Relaxed structures from a DFT study of these cases:
- an O vacancy with 2 N in place of 2 O beside it near the interface of amorphous Al2O3 on bixbyite In2O3(001)
- an O vacancy near the interface of amorphous Al2O3 on bixbyite In2O3(001)

They can include metastable forms and reference structures, such as a clean host or a free molecule. Learned potentials proposed many of the starting structures, and made any amorphous part.

A periodic cell (Al44In48N2O135, charge -2), relaxed in r2SCAN:
229
Lattice="10.1571 0 0 0 10.1571 0 0 0 26.5713" pbc="T T T"
O 6.551 4.012 0.089
O 1.911 4.475 0.151
O 3.853 9.383 0.318
In 2.626 7.693 0.912
In 0.079 4.918 1.025
In 7.86 2.655 1.133
In 7.577 7.695 1.137
In 0.184 9.763 1.067
In 2.697 2.789 1.178
In 5.298 5.389 1.192
In 5.242 0.514 1.252
O 9.3 1.202 2.075
O 1.175 6.4 2.112
O 6.298 9.063 2.114
O 4.19 3.992 2.194
O 3.982 6.757 2.289
O 9.055 8.614 2.445
O 1.713 9.122 2.386
O 3.641 1.324 2.513
O 8.743 4.119 2.457
O 6.751 6.288 2.488
O 6.485 1.711 2.605
O 1.366 3.624 2.622
In 7.825 0.107 3.317
In 2.645 5.232 3.299
In 0.491 7.75 3.64
In 5.496 7.74 3.648
In 4.922 2.679 3.744
In 9.981 2.676 3.66
In 2.655 0.158 3.966
In 7.805 5.235 4.032
O 4.008 8.747 4.728
O 8.748 1.284 4.848
O 1.365 1.73 4.804
O 6.453 3.696 4.802
O 9.111 6.824 4.783
O 6.787 9.202 4.833
O 3.674 4.166 4.874
O 1.749 6.376 4.864
O 9.235 4.054 5.232
O 6.34 6.465 5.209
O 1.252 9.13 5.188
O 4.105 1.358 5.251
In 0.176 0.534 6.208
In 2.709 2.745 6.206
In 7.799 2.735 6.209
In 5.239 4.944 6.213
In 0.178 5.616 6.213
In 2.696 7.821 6.203
In 7.774 7.817 6.194
In 5.254 10.013 6.189
O 6.355 1.421 7.178
O 1.31 4.103 7.19
O 4.148 6.507 7.194
O 9.202 9.171 7.165
O 6.842 4.199 7.541
O 8.774 6.423 7.538
O 3.675 9.265 7.532
O 1.744 1.333 7.558
O 9.145 1.786 7.623
O 4.058 3.729 7.643
O 1.379 6.87 7.641
O 6.451 8.814 7.614
In 7.782 0.239 8.393
In 2.743 5.322 8.42
In 0.535 2.772 8.733
In 4.908 7.882 8.749
In 10.003 7.87 8.733
In 5.633 2.813 8.755
In 2.742 0.262 9.085
In 7.812 5.333 9.076
O 9.174 3.761 9.842
O 6.485 6.94 9.849
O 6.867 1.41 9.948
O 4.072 1.862 9.888
O 1.379 8.856 9.871
O 8.784 9.329 9.939
O 1.769 4.234 9.962
O 3.704 6.477 9.993
O 1.319 1.471 10.337
O 6.427 4.179 10.335
O 9.249 6.544 10.317
O 4.153 9.269 10.335
In 5.259 0.713 11.294
In 2.747 2.829 11.298
In 7.876 2.826 11.278
In 0.204 4.991 11.261
In 5.345 5.767 11.307
In 2.716 7.918 11.268
In 7.816 7.902 11.266
In 0.182 10.111 11.273
O 4.189 4.247 12.17
O 6.4 9.347 12.176
O 1.291 6.532 12.335
O 9.315 1.506 12.42
O 8.835 4.27 12.602
O 6.538 1.944 12.696
O 1.402 3.75 12.717
O 6.818 6.612 12.691
O 9.167 8.869 12.658
O 1.721 9.292 12.655
O 3.73 1.523 12.76
O 4.031 7.093 12.792
In 7.827 0.276 13.426
In 2.769 5.378 13.406
In 5.52 8.166 13.737
In 5.053 3.055 13.791
In 0.431 7.796 13.799
In 0.008 2.823 13.966
In 2.641 0.259 14.108
In 7.93 5.317 14.14
O 3.502 4.076 14.824
O 6.029 5.017 14.832
O 8.893 7.007 14.898
O 7.003 9.073 14.85
O 4.407 9.821 14.941
O 8.899 0.882 15.249
O 1.312 1.431 15.228
O 2.082 6.297 15.246
N 9.004 3.749 15.537
O 1.167 8.859 15.475
N 6.109 2.313 15.622
Al 7.993 8.149 15.917
Al 7.947 2.196 15.961
Al 4.98 0.876 16.145
Al 0.111 0.052 16.167
Al 5.945 4.09 16.299
Al 2.997 4.924 16.31
O 1.496 3.918 16.549
Al 1.633 7.273 16.684
Al 10.071 4.682 16.831
O 3.602 1.682 16.934
Al 1.885 2.161 16.901
O 9.108 8.99 16.983
O 6.836 7.522 17.133
O 4.475 4.175 17.217
O 0.079 6.441 17.236
O 7.328 4.713 17.401
O 5.784 10.132 17.414
O 0.631 1.018 17.595
O 2.943 6.234 17.592
O 7.746 1.96 17.741
O 1.359 8.484 18.015
Al 7.265 6.248 18.261
Al 5.81 8.547 18.258
Al 9.775 8.023 18.374
Al 3.998 3 18.486
O 9.728 4.043 18.546
Al 8.036 3.489 18.554
Al 6.655 0.842 18.734
O 2.235 2.806 18.669
O 4.186 8.217 18.822
Al 3.842 6.312 19.225
O 5.801 6.321 19.16
Al 0.69 0.643 19.338
O 8.587 6.89 19.338
Al 2.57 8.689 19.257
O 5.018 1.74 19.431
O 6.872 9.311 19.438
Al 0.981 3.564 19.616
O 4.127 4.415 19.699
O 9.704 9.412 19.677
O 2.394 0.202 19.782
O 6.852 3.779 19.762
O 2.213 7.208 20.112
O 7.637 1.304 20.205
O 0.152 2.093 20.245
Al 5.812 5.136 20.568
O 1.756 4.687 20.723
Al 8.175 9.746 20.689
Al 3.893 0.928 20.783
Al 6.389 2.454 20.966
O 4.344 6.259 21.167
Al 8.387 6.732 21.173
Al 1.499 6.305 21.436
O 3.018 2.339 21.524
Al 3.548 4.132 21.47
O 7.175 5.612 21.645
Al 9.202 2.163 21.681
O 5.466 1.11 21.791
O 5.363 3.833 21.806
O 7.745 8.306 21.771
O 3.688 9.398 21.763
O 9.918 6.132 21.885
O 9.104 0.422 22.089
O 7.697 2.89 22.136
Al 3.958 7.634 22.185
O 0.147 3.311 22.571
O 2.311 7.246 22.744
O 1.437 0.851 22.94
Al 1.845 2.723 22.922
Al 6.836 4.168 23.075
O 2.788 4.359 23.09
Al 2.889 10.055 23.191
Al 9.884 4.921 23.324
Al 6.863 8.239 23.363
Al 10.13 10.125 23.436
Al 5.66 1.113 23.526
O 5.149 7.694 23.506
O 0.06 8.451 23.922
O 6.838 9.955 24.012
O 4.036 0.83 24.135
O 8.361 4.643 24.098
O 6.052 5.342 24.138
O 6.101 2.667 24.177
O 0.838 5.762 24.439
O 7.894 7.31 24.413
Al 1.696 7.567 24.487
O 2.442 9.229 24.626
O 1.655 2.921 24.686
O 9.453 0.954 24.802
Al 4.797 6.306 24.903
Al 2.381 4.702 24.988
Al 7.433 5.717 25.254
O 3.097 6.718 25.329
Al 7.876 0.286 25.394
Al 9.393 7.696 25.382
O 4.17 4.552 25.549
Al 0.42 2.131 25.623
Al 5.294 3.194 25.64
Al 3.169 0.375 25.746
O 6.006 6.711 26.259
O 0.837 7.957 26.281
O 8.571 9.075 26.296
O 4.203 1.926 26.425
O 6.901 1.145 26.51
O 9.549 3.159 26.541
O 8.759 6.271 26.504
O 1.55 1.039 26.554

A periodic cell (Al44In48N2O135), relaxed in r2SCAN:
229
Lattice="10.1571 0 0 0 10.1571 0 0 0 26.5713" pbc="T T T"
O 1.558 1.049 0.005
O 6.546 3.997 0.132
O 1.93 4.499 0.179
O 3.857 9.395 0.343
In 2.64 7.697 0.908
In 0.083 4.933 1.018
In 7.87 2.657 1.143
In 7.575 7.702 1.135
In 0.195 9.765 1.069
In 2.702 2.794 1.179
In 5.293 5.388 1.185
In 5.254 0.524 1.257
O 9.313 1.204 2.102
O 1.179 6.4 2.132
O 6.304 9.07 2.136
O 4.19 4.004 2.22
O 3.986 6.765 2.309
O 1.718 9.127 2.413
O 3.652 1.33 2.536
O 8.757 4.123 2.478
O 6.751 6.295 2.503
O 9.058 8.617 2.466
O 6.494 1.711 2.633
O 1.382 3.617 2.646
In 7.833 0.107 3.318
In 2.648 5.233 3.296
In 5.504 7.74 3.645
In 0.498 7.754 3.641
In 4.926 2.683 3.747
In 9.988 2.677 3.66
In 2.662 0.16 3.97
In 7.81 5.238 4.033
O 4.024 8.746 4.748
O 1.37 1.732 4.825
O 6.456 3.699 4.819
O 9.121 6.826 4.8
O 8.754 1.285 4.864
O 3.678 4.171 4.895
O 1.759 6.378 4.879
O 6.799 9.205 4.851
O 6.346 6.468 5.227
O 1.266 9.133 5.211
O 4.113 1.36 5.272
O 9.237 4.058 5.252
In 0.182 0.539 6.211
In 2.716 2.748 6.208
In 7.807 2.735 6.211
In 5.246 4.942 6.217
In 0.185 5.619 6.213
In 2.705 7.819 6.207
In 7.781 7.819 6.196
In 5.263 10.01 6.19
O 6.366 1.418 7.184
O 1.317 4.107 7.198
O 4.154 6.505 7.207
O 9.208 9.174 7.172
O 8.779 6.427 7.548
O 3.683 9.262 7.544
O 1.755 1.338 7.571
O 9.156 1.786 7.634
O 6.849 4.197 7.552
O 6.458 8.815 7.626
O 4.067 3.73 7.657
O 1.383 6.871 7.65
In 7.79 0.24 8.398
In 2.75 5.322 8.423
In 0.547 2.772 8.738
In 10.005 7.872 8.736
In 5.643 2.812 8.76
In 4.915 7.883 8.756
In 2.751 0.263 9.091
In 7.818 5.334 9.083
O 9.183 3.759 9.84
O 6.873 1.413 9.945
O 4.08 1.862 9.893
O 6.49 6.942 9.855
O 1.387 8.856 9.866
O 8.793 9.325 9.938
O 1.778 4.23 9.96
O 3.709 6.483 9.992
O 1.327 1.466 10.341
O 6.433 4.183 10.333
O 9.256 6.54 10.314
O 4.16 9.275 10.336
In 5.263 0.72 11.308
In 2.752 2.825 11.309
In 7.881 2.829 11.283
In 0.209 4.986 11.264
In 5.353 5.769 11.317
In 2.727 7.926 11.27
In 7.831 7.899 11.277
In 0.197 10.104 11.284
O 4.19 4.248 12.16
O 6.415 9.35 12.163
O 1.306 6.536 12.309
O 9.316 1.505 12.403
O 8.83 4.28 12.587
O 1.747 9.293 12.645
O 6.536 1.944 12.681
O 1.399 3.753 12.705
O 6.825 6.612 12.685
O 9.193 8.861 12.651
O 3.724 1.516 12.764
O 4.048 7.097 12.779
In 7.838 0.274 13.427
In 2.772 5.386 13.402
In 5.532 8.171 13.731
In 5.051 3.052 13.802
In 0.462 7.784 13.814
In 0.018 2.82 13.974
In 2.637 0.239 14.148
In 7.941 5.303 14.157
O 3.504 4.096 14.81
O 6.033 5.003 14.821
O 7.025 9.056 14.829
O 8.911 7.005 14.869
O 4.439 9.795 14.896
O 8.901 0.89 15.228
O 1.303 1.455 15.194
O 2.055 6.329 15.21
O 1.189 8.907 15.444
N 9.003 3.753 15.521
N 6.111 2.304 15.602
Al 8.011 8.137 15.911
Al 7.946 2.196 15.957
Al 4.989 0.853 16.133
Al 0.108 0.062 16.164
Al 5.957 4.084 16.303
Al 3.003 4.912 16.311
O 1.496 3.922 16.522
Al 1.642 7.259 16.695
Al 10.071 4.681 16.831
O 3.584 1.64 16.86
Al 1.894 2.166 16.891
O 9.125 8.991 16.962
O 6.858 7.511 17.121
O 4.476 4.151 17.204
O 0.08 6.442 17.22
O 7.339 4.705 17.394
O 5.796 10.116 17.4
O 0.634 1.032 17.582
O 2.954 6.229 17.569
O 7.741 1.963 17.729
O 1.366 8.487 17.997
Al 7.285 6.242 18.261
Al 5.825 8.531 18.262
Al 9.78 8.039 18.375
Al 4.013 3.028 18.518
O 9.739 4.039 18.537
O 2.252 2.82 18.648
Al 8.046 3.48 18.564
Al 6.649 0.84 18.731
O 4.187 8.218 18.803
Al 3.848 6.332 19.229
O 5.815 6.341 19.152
Al 2.576 8.703 19.246
Al 0.695 0.658 19.335
O 8.604 6.896 19.336
O 5.014 1.743 19.415
O 6.879 9.314 19.436
Al 1 3.574 19.616
O 4.138 4.438 19.703
O 9.709 9.428 19.664
O 2.398 0.213 19.776
O 6.858 3.797 19.762
O 2.222 7.215 20.096
O 7.638 1.318 20.192
O 0.166 2.109 20.247
Al 5.825 5.161 20.576
O 1.772 4.696 20.728
Al 8.183 9.764 20.687
Al 3.9 0.939 20.786
Al 6.41 2.471 20.972
O 4.362 6.285 21.163
Al 8.404 6.747 21.176
Al 1.513 6.321 21.429
O 3.028 2.353 21.528
Al 3.562 4.144 21.483
Al 9.23 2.184 21.697
O 7.189 5.63 21.654
O 5.477 1.131 21.791
O 5.378 3.853 21.811
O 7.762 8.323 21.774
O 3.698 9.415 21.77
O 9.936 6.149 21.891
O 9.12 0.439 22.088
O 7.718 2.907 22.138
Al 3.977 7.653 22.189
O 0.171 3.328 22.589
O 2.33 7.253 22.744
Al 1.866 2.736 22.94
O 1.45 0.869 22.963
Al 6.854 4.186 23.079
O 2.812 4.368 23.111
Al 2.904 10.071 23.201
Al 9.906 4.943 23.33
Al 6.878 8.257 23.363
Al 10.14 10.138 23.439
Al 5.671 1.13 23.526
O 5.165 7.703 23.518
O 0.082 8.466 23.94
O 6.848 9.97 24.019
O 4.049 0.847 24.149
O 8.383 4.664 24.105
O 6.12 2.679 24.19
O 6.067 5.35 24.159
O 7.909 7.337 24.426
O 0.856 5.783 24.46
Al 1.716 7.578 24.481
O 2.464 9.236 24.637
O 1.67 2.938 24.711
O 9.461 0.961 24.815
Al 4.815 6.332 24.909
Al 2.396 4.714 25.006
Al 7.458 5.746 25.245
Al 7.884 0.294 25.401
O 3.113 6.741 25.354
Al 9.413 7.716 25.393
Al 0.429 2.138 25.63
Al 5.304 3.205 25.647
O 4.187 4.574 25.584
Al 3.181 0.381 25.754
O 6.026 6.725 26.279
O 0.846 7.986 26.316
O 8.581 9.087 26.317
O 4.213 1.935 26.445
O 6.917 1.139 26.539
O 8.774 6.284 26.517
O 9.565 3.161 26.567

A periodic cell (Al44In48N2O135, charge +1, net moment 1 μB), relaxed in r2SCAN:
229
Lattice="10.1571 0 0 0 10.1571 0 0 0 26.5713" pbc="T T T"
O 6.495 4.052 0.126
O 1.964 4.525 0.274
O 3.886 9.489 0.348
In 2.686 7.786 0.953
In 7.881 2.712 1.117
In 0.089 4.978 1.085
In 7.607 7.774 1.145
In 0.219 9.848 1.065
In 5.297 0.589 1.248
In 2.71 2.8 1.242
In 5.355 5.452 1.266
O 9.322 1.259 2.091
O 1.208 6.454 2.138
O 6.315 9.115 2.137
O 4.207 4.049 2.231
O 4.013 6.81 2.341
O 1.727 9.186 2.41
O 3.671 1.353 2.548
O 8.746 4.15 2.482
O 6.801 6.357 2.529
O 9.081 8.677 2.469
O 6.512 1.759 2.625
O 1.378 3.651 2.686
In 7.833 0.139 3.319
In 2.664 5.262 3.312
In 0.489 7.779 3.644
In 9.982 2.688 3.678
In 5.526 7.777 3.668
In 4.926 2.694 3.761
In 2.671 0.169 3.986
In 7.8 5.24 4.058
O 1.357 1.717 4.83
O 6.451 3.694 4.831
O 9.116 6.825 4.798
O 4.013 8.743 4.759
O 8.749 1.283 4.868
O 3.666 4.157 4.908
O 1.74 6.372 4.879
O 6.801 9.209 4.856
O 6.327 6.455 5.24
O 1.259 9.124 5.208
O 4.11 1.352 5.279
O 9.214 4.044 5.26
In 0.163 0.509 6.212
In 2.696 2.72 6.215
In 7.785 2.708 6.223
In 5.23 4.913 6.234
In 0.168 5.6 6.208
In 2.682 7.794 6.205
In 7.765 7.794 6.201
In 5.241 9.983 6.201
O 6.346 1.377 7.194
O 1.278 4.064 7.195
O 4.112 6.456 7.195
O 9.194 9.135 7.174
O 8.743 6.373 7.546
O 3.656 9.22 7.543
O 1.729 1.297 7.58
O 9.123 1.739 7.636
O 6.806 4.136 7.564
O 1.353 6.833 7.644
O 6.427 8.769 7.626
O 4.034 3.675 7.678
In 7.765 0.184 8.394
In 2.697 5.262 8.411
In 0.505 2.718 8.739
In 4.879 7.809 8.734
In 9.963 7.803 8.736
In 5.588 2.72 8.773
In 2.697 0.182 9.091
In 7.785 5.254 9.078
O 6.432 6.839 9.826
O 4.043 1.741 9.937
O 9.124 3.668 9.859
O 1.341 8.779 9.874
O 8.735 9.237 9.934
O 6.814 1.296 9.964
O 1.727 4.151 9.961
O 3.648 6.396 9.963
O 1.267 1.383 10.35
O 6.385 4.072 10.325
O 9.206 6.461 10.311
O 4.109 9.165 10.32
In 5.234 0.526 11.318
In 2.691 2.713 11.292
In 7.795 2.72 11.295
In 0.149 4.904 11.255
In 5.269 5.641 11.255
In 2.692 7.833 11.271
In 7.75 7.808 11.255
In 0.13 10.013 11.277
O 4.141 4.08 12.143
O 1.232 6.455 12.317
O 6.315 9.129 12.252
O 9.212 1.395 12.389
O 8.773 4.17 12.602
O 6.823 6.39 12.602
O 9.116 8.782 12.639
O 1.685 9.193 12.639
O 6.436 1.765 12.703
O 1.379 3.675 12.706
O 4.039 6.908 12.694
O 3.65 1.337 12.843
In 7.738 0.123 13.442
In 2.718 5.321 13.362
In 4.87 2.843 13.762
In 0.408 7.742 13.799
In 10.074 2.748 13.875
In 5.567 7.724 13.903
In 7.906 5.319 14.143
In 2.561 0.083 14.201
O 3.655 4.217 14.801
O 8.861 7.046 14.849
O 6.887 9.041 14.946
O 4.167 9.1 14.967
O 1.15 1.401 15.088
O 8.761 0.928 15.233
O 6.096 5.934 15.171
O 2.063 6.303 15.228
N 6.341 3.037 15.306
N 9.015 3.809 15.449
O 1.122 8.888 15.45
Al 7.936 2.331 15.912
Al 7.977 8.135 15.974
Al 0.037 0.101 16.114
O 3.491 1.292 16.278
Al 5.979 4.607 16.297
Al 2.961 4.919 16.28
Al 4.598 10.136 16.27
O 1.487 3.861 16.401
Al 1.927 2.107 16.716
Al 1.579 7.244 16.688
Al 10.069 4.687 16.752
O 9.141 9.034 16.974
O 4.518 4.121 17.14
O 0.016 6.433 17.162
O 7.011 7.563 17.324
O 7.402 4.817 17.449
O 0.683 1.043 17.526
O 7.495 2.017 17.614
O 2.767 6.1 17.642
O 5.656 9.919 17.564
O 1.423 8.453 18.039
O 9.733 3.946 18.405
Al 7.584 6.304 18.389
Al 9.833 8.15 18.423
O 2.42 2.788 18.457
Al 7.997 3.459 18.537
Al 4.144 3.188 18.578
Al 5.873 8.267 18.615
Al 6.577 0.83 18.727
O 4.135 8.016 18.901
Al 0.771 0.711 19.287
Al 2.594 8.699 19.349
O 5.017 1.792 19.352
Al 1.086 3.594 19.386
Al 3.288 6.166 19.402
O 6.222 6.601 19.418
O 8.882 6.954 19.458
O 6.85 9.408 19.589
O 9.746 9.551 19.64
O 2.474 0.259 19.738
O 4.272 4.55 19.679
O 6.89 3.907 19.778
O 7.72 1.458 20.091
O 0.31 2.184 20.19
O 1.872 4.908 20.241
O 2.117 7.33 20.318
Al 5.931 5.336 20.632
Al 8.242 9.839 20.701
Al 3.946 1.004 20.775
Al 6.49 2.575 20.973
O 4.3 6.281 21.21
Al 8.563 6.786 21.276
Al 3.708 4.231 21.447
O 3.104 2.476 21.498
Al 9.27 2.266 21.595
O 5.537 1.228 21.747
Al 1.665 6.173 21.667
O 5.447 3.954 21.829
O 7.308 5.683 21.757
O 7.893 8.376 21.811
O 3.743 9.502 21.77
O 9.177 0.538 22.046
O 10.053 6.122 22.012
O 7.77 2.957 22.141
Al 3.997 7.726 22.207
O 0.16 3.401 22.508
O 2.499 4.681 22.683
Al 1.835 2.859 22.823
O 1.502 0.981 22.94
O 2.409 7.36 22.876
Al 6.947 4.247 23.118
Al 2.943 0.003 23.207
Al 0.023 0.083 23.423
Al 9.96 4.96 23.42
Al 6.948 8.302 23.365
Al 5.738 1.195 23.499
O 5.224 7.752 23.5
O 0.118 8.575 23.959
O 6.911 10.033 23.991
O 4.114 0.933 24.127
O 6.172 2.741 24.178
O 8.44 4.679 24.191
O 6.131 5.408 24.186
O 7.958 7.382 24.45
O 1.672 3.16 24.602
O 0.87 5.88 24.565
Al 1.763 7.718 24.556
O 2.497 9.369 24.664
O 9.509 1.07 24.793
Al 4.838 6.376 24.905
Al 2.336 4.88 25.164
O 4.116 4.602 25.306
Al 7.495 5.803 25.287
Al 7.939 0.37 25.384
Al 9.456 7.784 25.405
O 3.144 6.829 25.462
Al 0.483 2.27 25.585
Al 5.277 3.291 25.587
Al 3.237 0.491 25.757
O 6.029 6.756 26.302
O 0.887 8.085 26.329
O 8.621 9.164 26.313
O 4.231 2.026 26.437
O 1.606 1.188 26.535
O 6.954 1.193 26.522
O 9.6 3.246 26.561
O 8.802 6.354 26.556

A periodic cell (Al44In48N2O135, charge +1, net moment 1 μB), relaxed in r2SCAN:
229
Lattice="10.1571 0 0 0 10.1571 0 0 0 26.5713" pbc="T T T"
O 6.656 4.084 0.06
O 2.08 4.502 0.137
O 3.881 9.331 0.328
In 0.161 4.93 0.992
In 2.617 7.7 0.953
In 0.196 9.761 1.057
In 7.931 2.686 1.153
In 2.734 2.752 1.175
In 5.294 5.399 1.177
In 7.607 7.698 1.166
In 5.257 0.49 1.281
O 9.322 1.21 2.07
O 1.2 6.393 2.117
O 6.326 9.068 2.134
O 4.237 3.972 2.184
O 3.991 6.75 2.31
O 1.719 9.128 2.405
O 3.669 1.307 2.539
O 8.8 4.141 2.466
O 6.753 6.284 2.493
O 9.08 8.624 2.464
O 6.519 1.716 2.595
O 1.399 3.621 2.587
In 7.852 0.117 3.327
In 2.675 5.219 3.299
In 4.954 2.673 3.749
In 10.016 2.69 3.662
In 5.519 7.736 3.659
In 0.51 7.751 3.652
In 2.674 0.155 3.986
In 7.827 5.237 4.032
O 4.032 8.741 4.738
O 8.778 1.295 4.846
O 1.389 1.74 4.808
O 6.478 3.696 4.805
O 9.13 6.826 4.789
O 6.81 9.204 4.841
O 3.7 4.16 4.87
O 1.77 6.374 4.861
O 9.257 4.059 5.238
O 6.363 6.464 5.217
O 1.276 9.134 5.204
O 4.129 1.357 5.263
In 0.196 0.541 6.212
In 2.733 2.746 6.212
In 7.823 2.739 6.214
In 5.262 4.941 6.217
In 0.196 5.619 6.218
In 2.716 7.815 6.209
In 7.792 7.819 6.2
In 5.275 10.01 6.197
O 6.381 1.42 7.171
O 1.332 4.104 7.185
O 4.164 6.503 7.194
O 9.218 9.175 7.161
O 6.861 4.198 7.54
O 8.787 6.424 7.538
O 3.691 9.263 7.533
O 1.766 1.336 7.558
O 9.169 1.786 7.622
O 4.081 3.731 7.64
O 1.39 6.87 7.638
O 6.465 8.814 7.617
In 7.799 0.242 8.396
In 2.76 5.322 8.421
In 0.554 2.775 8.736
In 10.012 7.871 8.735
In 5.651 2.812 8.759
In 4.921 7.884 8.756
In 2.754 0.262 9.089
In 7.823 5.335 9.082
O 9.184 3.758 9.83
O 6.494 6.941 9.845
O 6.878 1.413 9.935
O 4.082 1.864 9.88
O 1.78 4.23 9.948
O 1.391 8.857 9.857
O 8.798 9.324 9.929
O 3.712 6.485 9.983
O 1.329 1.465 10.329
O 6.434 4.184 10.322
O 9.258 6.541 10.304
O 4.162 9.275 10.328
In 5.264 0.723 11.301
In 2.752 2.826 11.301
In 7.883 2.83 11.279
In 0.209 4.986 11.259
In 5.355 5.769 11.313
In 2.726 7.926 11.265
In 7.83 7.9 11.271
In 0.196 10.106 11.28
O 4.186 4.25 12.15
O 6.413 9.352 12.155
O 1.304 6.538 12.3
O 9.316 1.506 12.399
O 8.829 4.284 12.579
O 9.189 8.863 12.644
O 1.74 9.292 12.638
O 6.534 1.947 12.674
O 1.396 3.751 12.694
O 6.822 6.615 12.676
O 3.722 1.516 12.75
O 4.045 7.099 12.773
In 7.835 0.276 13.422
In 2.767 5.387 13.393
In 5.526 8.175 13.723
In 5.047 3.056 13.79
In 0.451 7.781 13.807
In 0.014 2.825 13.969
In 2.629 0.245 14.131
In 7.934 5.306 14.148
O 3.493 4.095 14.803
O 6.022 5.006 14.802
O 7.011 9.062 14.826
O 8.898 7.009 14.866
O 4.422 9.809 14.901
O 8.892 0.894 15.225
O 1.303 1.454 15.193
O 2.034 6.325 15.202
O 1.172 8.899 15.444
N 8.993 3.756 15.514
N 6.098 2.312 15.598
Al 7.934 2.202 15.949
Al 7.994 8.139 15.906
Al 4.976 0.867 16.131
Al 0.094 0.059 16.161
Al 5.937 4.093 16.286
Al 2.986 4.921 16.298
O 1.483 3.926 16.523
Al 1.62 7.271 16.679
Al 10.058 4.687 16.822
O 3.586 1.671 16.892
Al 1.878 2.169 16.885
O 9.105 8.993 16.963
O 6.835 7.519 17.12
O 4.462 4.175 17.197
O 0.061 6.447 17.221
O 7.316 4.711 17.383
O 5.777 10.127 17.402
O 0.62 1.034 17.576
O 2.933 6.24 17.559
O 7.725 1.972 17.726
O 1.347 8.489 17.995
Al 7.256 6.244 18.252
Al 5.805 8.543 18.256
Al 9.762 8.03 18.367
Al 3.992 3.016 18.48
O 9.719 4.042 18.529
O 2.23 2.816 18.65
Al 8.024 3.494 18.551
Al 6.645 0.845 18.72
O 4.172 8.217 18.811
Al 3.832 6.324 19.204
O 5.794 6.339 19.157
Al 2.555 8.698 19.239
Al 0.682 0.66 19.325
O 8.574 6.883 19.34
O 5.013 1.761 19.418
O 6.865 9.32 19.434
Al 0.972 3.569 19.601
O 4.113 4.431 19.689
O 9.698 9.425 19.661
O 2.386 0.211 19.767
O 6.855 3.821 19.77
O 2.2 7.214 20.102
O 7.634 1.325 20.19
O 0.151 2.107 20.252
Al 5.791 5.158 20.57
O 1.737 4.683 20.73
Al 8.176 9.762 20.669
Al 3.873 0.939 20.766
Al 6.378 2.468 20.945
O 4.331 6.266 21.165
Al 8.36 6.724 21.17
Al 1.464 6.308 21.416
O 3 2.342 21.529
Al 3.525 4.141 21.456
Al 9.182 2.18 21.676
O 7.112 5.653 21.713
O 5.455 1.115 21.77
O 5.34 3.842 21.804
O 7.77 8.32 21.765
O 3.666 9.41 21.76
O 9.884 6.12 21.896
O 9.09 0.439 22.091
O 7.679 2.919 22.124
Al 3.923 7.652 22.142
O 0.121 3.308 22.617
O 2.284 7.243 22.731
Al 1.833 2.726 22.923
O 1.431 0.851 22.988
Al 6.771 4.166 23.068
O 2.791 4.367 23.093
Al 2.885 10.055 23.198
Al 9.826 4.922 23.338
Al 6.913 8.271 23.34
Al 10.109 10.133 23.435
Al 5.658 1.105 23.493
O 5.171 7.754 23.467
O 0.032 8.458 23.949
O 6.851 9.968 24.019
O 8.271 4.666 24.106
O 4.052 0.805 24.154
O 6.12 2.651 24.159
O 5.876 5.285 24.25
O 7.83 7.279 24.449
O 0.805 5.75 24.462
Al 1.678 7.542 24.469
O 2.478 9.177 24.627
O 1.691 2.928 24.699
O 9.457 0.964 24.826
Al 2.416 4.712 24.915
Al 4.854 6.603 24.861
O 3.128 6.629 25.255
Al 7.869 0.327 25.4
Al 7.393 5.652 25.35
Al 9.361 7.693 25.387
Al 0.46 2.119 25.609
O 4.24 4.386 25.601
Al 3.194 0.325 25.745
Al 5.455 3.026 25.722
O 5.984 6.77 26.29
O 0.841 7.943 26.297
O 8.548 9.101 26.315
O 6.874 1.278 26.46
O 4.244 1.861 26.47
O 8.759 6.272 26.533
O 1.583 1.02 26.557
O 9.637 3.185 26.553
